Relaxed surfaces of Nb12S32Sc2Pd7Mo8Se8 (R3m)

Miller indices refer to the conventional cell with roughly a = 6.7 Å, c = 101.2 Å. A slab's termination, or an adsorbate's site, needn't be the most stable one. Unless it was free, the lattice is the bulk crystal's, which may come from another functional.

A (0001) slab (8 Mo, 12 Nb, 7 Pd, 32 S, 2 Sc and 8 Se atoms), relaxed in RPBE with the first 33 atoms held:
69
Lattice="6.7435 0 0 -3.3717 5.84 0 0 0 46.8713" pbc="T T F"
Pd 0 3.893 6.351
Se 3.372 0.097 7.731
Se 1.77 2.872 7.731
Se 4.974 2.872 7.731
Se 0 0 7.769
Mo 1.671 0.965 9.447
Mo 5.073 0.965 9.447
Mo 0 3.893 9.387
Mo 3.372 3.911 9.447
S -1.665 2.932 10.928
S 1.665 2.932 10.928
S 0 5.816 10.928
S 0 0 10.954
Pd 3.372 0.11 13.29
Pd 1.781 2.865 13.29
Pd 4.962 2.865 13.29
S 0 3.893 14.691
S 1.627 0.939 14.788
S 5.117 0.939 14.788
S 3.372 3.962 14.788
Nb 0 0 16.348
Nb -1.668 2.93 16.297
Nb 1.668 2.93 16.297
Nb 0 5.819 16.297
S 0 3.893 17.849
S 1.701 0.982 17.916
S 5.043 0.982 17.916
S 3.372 3.876 17.916
Sc 0 0 19.654
S 3.372 1.947 21.359
S 0 1.952 21.367
S -1.682 4.864 21.367
S 1.682 4.864 21.367
Nb 0 0 22.942
Nb 3.372 0.061 22.942
Nb 1.738 2.89 22.942
Nb 5.005 2.89 22.942
S 3.372 1.947 24.525
S 0 1.952 24.516
S -1.681 4.864 24.516
S 1.681 4.864 24.516
Sc 0 0 26.224
S 1.702 0.983 27.966
S 5.041 0.983 27.966
S 0 3.893 28.039
S 3.372 3.875 27.966
Nb 0 0 29.531
Nb -1.669 2.93 29.588
Nb 1.669 2.93 29.588
Nb 0 5.821 29.588
S 1.624 0.938 31.092
S 5.12 0.938 31.092
S 3.372 3.965 31.092
S 0 3.893 31.2
Pd 3.372 0.134 32.596
Pd 1.802 2.853 32.596
Pd 4.941 2.853 32.596
S 0 0 34.978
S 3.372 0 34.954
S -1.686 2.92 34.954
S 1.686 2.92 34.954
Mo 1.68 0.97 36.471
Mo 5.063 0.97 36.471
Mo 0 3.893 36.467
Mo 3.372 3.9 36.471
Se 3.372 -0.001 38.138
Se -1.685 2.92 38.138
Se 1.685 2.92 38.138
Se 0 0 38.154

A (0001) slab with O added as an adsorbate (8 Mo, 12 Nb, 1 O, 7 Pd, 32 S, 2 Sc and 8 Se atoms), relaxed in RPBE with the first 36 atoms held:
70
Lattice="6.7435 0 0 -3.3717 5.84 0 0 0 46.8713" pbc="T T F"
Se 0 0 6.218
Se -1.685 2.92 6.234
Se 1.685 2.92 6.234
Se 0 5.839 6.234
Mo 1.68 0.97 7.9
Mo 5.064 0.97 7.9
Mo 0 3.893 7.906
Mo 3.372 3.9 7.9
S 0 0 9.394
S 3.372 0 9.418
S -1.686 2.92 9.418
S 1.686 2.92 9.418
Pd 3.372 0.139 11.774
Pd 1.806 2.851 11.774
Pd 4.937 2.851 11.774
S 0 3.893 13.17
S 1.624 0.938 13.282
S 5.119 0.938 13.282
S 3.372 3.964 13.282
Nb 0 0 14.843
Nb -1.667 2.931 14.787
Nb 1.667 2.931 14.787
Nb 0 5.819 14.787
S 0 3.893 16.336
S 1.702 0.983 16.408
S 5.041 0.983 16.408
S 3.372 3.875 16.408
Sc 0 0 18.144
S 3.372 1.947 19.85
S 0 1.952 19.858
S -1.682 4.864 19.858
S 1.682 4.864 19.858
Nb 0 0 21.431
Nb 3.372 0.061 21.431
Nb 1.739 2.89 21.431
Nb 5.005 2.89 21.431
S 3.372 1.947 23.016
S 0 1.952 23.005
S -1.682 4.864 23.005
S 1.681 4.864 23.005
Sc -0.001 0.002 24.715
S 1.698 0.986 26.456
S 5.041 0.986 26.456
S -0.002 3.898 26.523
S 3.369 3.881 26.457
Nb -0.002 0.005 28.025
Nb -1.672 2.934 28.075
Nb 1.667 2.934 28.075
Nb -0.003 5.827 28.075
S 1.625 0.945 29.587
S 5.114 0.945 29.587
S 3.369 3.966 29.586
S -0.003 3.899 29.672
Pd 3.369 0.1 31.083
Pd 1.763 2.881 31.083
Pd 4.973 2.879 31.083
S -1.664 2.943 33.443
S 1.655 2.944 33.443
S -0.005 5.818 33.443
S -0.005 0.008 33.49
Mo 1.719 1.003 34.936
Mo 5.015 1.003 34.936
Mo 3.367 3.858 34.936
Mo -0.006 3.902 35.005
Se -0.005 0.008 36.499
Se 3.367 0.11 36.676
Se 1.768 2.878 36.676
Se 4.966 2.878 36.677
Pd -0.006 3.903 38.04
O 6.738 0.007 38.174

A (0001) slab with O added as an adsorbate (8 Mo, 12 Nb, 1 O, 7 Pd, 32 S, 2 Sc and 8 Se atoms), relaxed in RPBE with the first 33 atoms held:
70
Lattice="6.7435 0 0 -3.3717 5.84 0 0 0 46.8713" pbc="T T F"
Pd 0 3.893 6.351
Se 3.372 0.097 7.731
Se 1.77 2.872 7.731
Se 4.974 2.872 7.731
Se 0 0 7.769
Mo 1.671 0.965 9.447
Mo 5.073 0.965 9.447
Mo 0 3.893 9.387
Mo 3.372 3.911 9.447
S -1.665 2.932 10.928
S 1.665 2.932 10.928
S 0 5.816 10.928
S 0 0 10.954
Pd 3.372 0.11 13.29
Pd 1.781 2.865 13.29
Pd 4.962 2.865 13.29
S 0 3.893 14.691
S 1.627 0.939 14.788
S 5.117 0.939 14.788
S 3.372 3.962 14.788
Nb 0 0 16.348
Nb -1.668 2.93 16.297
Nb 1.668 2.93 16.297
Nb 0 5.819 16.297
S 0 3.893 17.849
S 1.701 0.982 17.916
S 5.043 0.982 17.916
S 3.372 3.876 17.916
Sc 0 0 19.654
S 3.372 1.947 21.359
S 0 1.952 21.367
S -1.682 4.864 21.367
S 1.682 4.864 21.367
Nb 0 0 22.942
Nb 3.372 0.061 22.941
Nb 1.738 2.89 22.941
Nb 5.005 2.89 22.941
S 3.372 1.947 24.525
S 0 1.952 24.515
S -1.681 4.864 24.515
S 1.681 4.864 24.515
Sc 0 0 26.227
S 1.701 0.982 27.969
S 5.043 0.982 27.969
S 0 3.893 28.037
S 3.372 3.876 27.969
Nb 0 0 29.537
Nb -1.669 2.93 29.588
Nb 1.669 2.93 29.588
Nb 0 5.82 29.588
S 1.626 0.939 31.096
S 5.117 0.939 31.096
S 3.372 3.962 31.096
S 0 3.893 31.196
Pd 3.372 0.119 32.599
Pd 1.789 2.861 32.599
Pd 4.955 2.861 32.599
S 0 0 35.036
S -1.681 2.923 34.954
S 1.681 2.923 34.954
S 0 5.835 34.954
Mo 1.725 0.996 36.479
Mo 5.019 0.996 36.479
Mo 3.372 3.849 36.479
Mo 0 3.893 36.485
Se 0 0 38.054
Se 3.372 0 38.169
Se -1.686 2.92 38.169
Se 1.686 2.92 38.169
O 0 0 39.719

A (0001) slab with O added as an adsorbate (8 Mo, 12 Nb, 1 O, 7 Pd, 32 S, 2 Sc and 8 Se atoms), relaxed in RPBE with the first 33 atoms held:
70
Lattice="6.7435 0 0 -3.3717 5.84 0 0 0 46.8713" pbc="T T F"
Pd 0 3.893 6.351
Se 3.372 0.097 7.731
Se 1.77 2.872 7.731
Se 4.974 2.872 7.731
Se 0 0 7.769
Mo 1.671 0.965 9.447
Mo 5.073 0.965 9.447
Mo 0 3.893 9.387
Mo 3.372 3.911 9.447
S -1.665 2.932 10.928
S 1.665 2.932 10.928
S 0 5.816 10.928
S 0 0 10.954
Pd 3.372 0.11 13.29
Pd 1.781 2.865 13.29
Pd 4.962 2.865 13.29
S 0 3.893 14.691
S 1.627 0.939 14.788
S 5.117 0.939 14.788
S 3.372 3.962 14.788
Nb 0 0 16.348
Nb -1.668 2.93 16.297
Nb 1.668 2.93 16.297
Nb 0 5.819 16.297
S 0 3.893 17.849
S 1.701 0.982 17.916
S 5.043 0.982 17.916
S 3.372 3.876 17.916
Sc 0 0 19.654
S 3.372 1.947 21.359
S 0 1.952 21.367
S -1.682 4.864 21.367
S 1.682 4.864 21.367
Nb 0 0 22.94
Nb 3.372 0.06 22.941
Nb 1.738 2.89 22.941
Nb 5.005 2.89 22.941
S 3.372 1.947 24.526
S 0 1.952 24.514
S -1.681 4.864 24.514
S 1.681 4.864 24.514
Sc 0 0 26.218
S 1.688 0.975 27.964
S 5.055 0.975 27.964
S 0 3.893 27.995
S 3.372 3.891 27.964
Nb 0 0 29.564
Nb -1.682 2.922 29.559
Nb 1.682 2.922 29.559
Nb 0 5.836 29.559
S 0 3.893 31.035
S 1.657 0.957 31.124
S 5.087 0.957 31.124
S 3.372 3.927 31.124
Pd -1.545 3.001 32.589
Pd 1.545 3.001 32.589
Pd 0 5.677 32.589
S -1.585 2.979 34.947
S 1.585 2.979 34.947
S 0 5.723 34.947
S 0 0 35.005
Mo 1.619 0.935 36.542
Mo 5.124 0.935 36.542
O 3.372 1.947 36.5
Mo 0 3.893 36.518
Mo 3.372 3.971 36.542
Se 0 0 38.28
Se -1.6 2.969 38.251
Se 1.6 2.969 38.251
Se 0 5.741 38.251

A (0001) slab with O2H added as an adsorbate (1 H, 8 Mo, 12 Nb, 2 O, 7 Pd, 32 S, 2 Sc and 8 Se atoms), relaxed in RPBE with the first 36 atoms held:
72
Lattice="6.7435 0 0 -3.3717 5.84 0 0 0 46.8713" pbc="T T F"
Se 0 0 6.218
Se -1.685 2.92 6.234
Se 1.685 2.92 6.234
Se 0 5.839 6.234
Mo 1.68 0.97 7.9
Mo 5.064 0.97 7.9
Mo 0 3.893 7.906
Mo 3.372 3.9 7.9
S 0 0 9.394
S 3.372 0 9.418
S -1.686 2.92 9.418
S 1.686 2.92 9.418
Pd 3.372 0.139 11.774
Pd 1.806 2.851 11.774
Pd 4.937 2.851 11.774
S 0 3.893 13.17
S 1.624 0.938 13.282
S 5.119 0.938 13.282
S 3.372 3.964 13.282
Nb 0 0 14.843
Nb -1.667 2.931 14.787
Nb 1.667 2.931 14.787
Nb 0 5.819 14.787
S 0 3.893 16.336
S 1.702 0.983 16.408
S 5.041 0.983 16.408
S 3.372 3.875 16.408
Sc 0 0 18.144
S 3.372 1.947 19.85
S 0 1.952 19.858
S -1.682 4.864 19.858
S 1.682 4.864 19.858
Nb 0 0 21.431
Nb 3.372 0.061 21.431
Nb 1.739 2.89 21.431
Nb 5.005 2.89 21.431
S 3.372 1.947 23.016
S 0 1.953 23.005
S -1.682 4.864 23.006
S 1.682 4.864 23.006
Sc 0 0.003 24.715
S 1.698 0.988 26.459
S 5.045 0.988 26.459
S 0 3.901 26.524
S 3.372 3.885 26.46
Nb 0 0.008 28.035
Nb -1.673 2.935 28.078
Nb 1.673 2.935 28.078
Nb 0 5.833 28.078
S 1.63 0.949 29.594
S 5.113 0.949 29.593
S 3.372 3.965 29.593
S 0 3.902 29.656
Pd 3.373 0.061 31.068
Pd 1.73 2.905 31.066
Pd 5.013 2.904 31.066
S 0.001 0.014 33.416
S -1.662 2.945 33.456
S 1.661 2.949 33.454
S 0.003 5.827 33.457
Mo 1.672 0.977 34.916
Mo 5.074 0.976 34.918
Mo 3.372 3.928 34.913
Mo -0.003 3.911 35.01
Se 0.002 0.012 36.603
Se 1.767 2.887 36.634
Se 4.972 2.886 36.642
Se 3.371 0.12 36.652
Pd -0.012 3.896 38.059
O 0.189 3.718 40.076
O -0.882 4.407 40.737
H -1.397 3.661 41.11

A (0001) slab (8 Mo, 12 Nb, 7 Pd, 32 S, 2 Sc and 8 Se atoms), relaxed in RPBE with the first 36 atoms held:
69
Lattice="6.7435 0 0 -3.3717 5.84 0 0 0 46.8713" pbc="T T F"
Se 0 0 6.218
Se -1.685 2.92 6.234
Se 1.685 2.92 6.234
Se 0 5.839 6.234
Mo 1.68 0.97 7.9
Mo 5.064 0.97 7.9
Mo 0 3.893 7.906
Mo 3.372 3.9 7.9
S 0 0 9.394
S 3.372 0 9.418
S -1.686 2.92 9.418
S 1.686 2.92 9.418
Pd 3.372 0.139 11.774
Pd 1.806 2.851 11.774
Pd 4.937 2.851 11.774
S 0 3.893 13.17
S 1.624 0.938 13.282
S 5.119 0.938 13.282
S 3.372 3.964 13.282
Nb 0 0 14.843
Nb -1.667 2.931 14.787
Nb 1.667 2.931 14.787
Nb 0 5.819 14.787
S 0 3.893 16.336
S 1.702 0.983 16.408
S 5.041 0.983 16.408
S 3.372 3.875 16.408
Sc 0 0 18.144
S 3.372 1.947 19.85
S 0 1.952 19.858
S -1.682 4.864 19.858
S 1.682 4.864 19.858
Nb 0 0 21.431
Nb 3.372 0.061 21.431
Nb 1.739 2.89 21.431
Nb 5.005 2.89 21.431
S 3.372 1.947 23.015
S 0 1.951 23.007
S -1.682 4.864 23.007
S 1.681 4.864 23.006
Sc 3.37 5.838 24.721
S 1.696 0.977 26.466
S 5.041 0.977 26.465
S -0.004 3.89 26.539
S 3.368 3.874 26.465
Nb 3.367 5.835 28.036
Nb -1.674 2.925 28.088
Nb 1.667 2.925 28.087
Nb -0.004 5.82 28.087
S 1.622 0.935 29.596
S 5.113 0.935 29.597
S 3.368 3.957 29.597
S -0.004 3.89 29.691
Pd 3.366 0.106 31.096
Pd 1.776 2.859 31.096
Pd 4.957 2.859 31.098
S 0.013 0.007 33.435
S -1.655 2.937 33.457
S 1.679 2.937 33.457
S 0.012 5.824 33.457
Mo 1.684 0.971 34.94
Mo 5.084 0.971 34.94
Mo 3.383 3.916 34.94
Mo 0.012 3.899 34.998
Se 0.012 0.006 36.618
Se 3.384 0.102 36.656
Se 1.78 2.878 36.656
Se 4.986 2.878 36.656
Pd 0.011 3.9 38.037
